Relaxed surfaces of TiIn3Pd4 (Pmmn)

Miller indices refer to the conventional cell with roughly a = 4.6 Å, b = 6.5 Å, c = 9.2 Å. A slab's termination, or an adsorbate's site, needn't be the most stable one. Unless it was free, the lattice is the bulk crystal's, which may come from another functional.

A (001) slab (6 In, 8 Pd and 2 Ti atoms), relaxed in r2SCAN:
16
Lattice="4.5231 0 0 0 6.6317 0 0 0 21.4291" pbc="T T F"
In 0 0 7.175
In 0 3.316 7.308
Pd 2.262 1.735 7.505
Pd 2.262 4.897 7.505
In 2.262 0 9.61
Ti 2.262 3.316 9.566
Pd 0 1.681 9.66
Pd 0 4.951 9.66
Pd 2.262 1.635 11.769
In 0 3.316 11.819
Pd 2.262 4.996 11.769
Ti 0 0 11.863
Pd 0 1.581 13.924
Pd 0 5.051 13.924
In 2.262 0 14.121
In 2.262 3.316 14.254
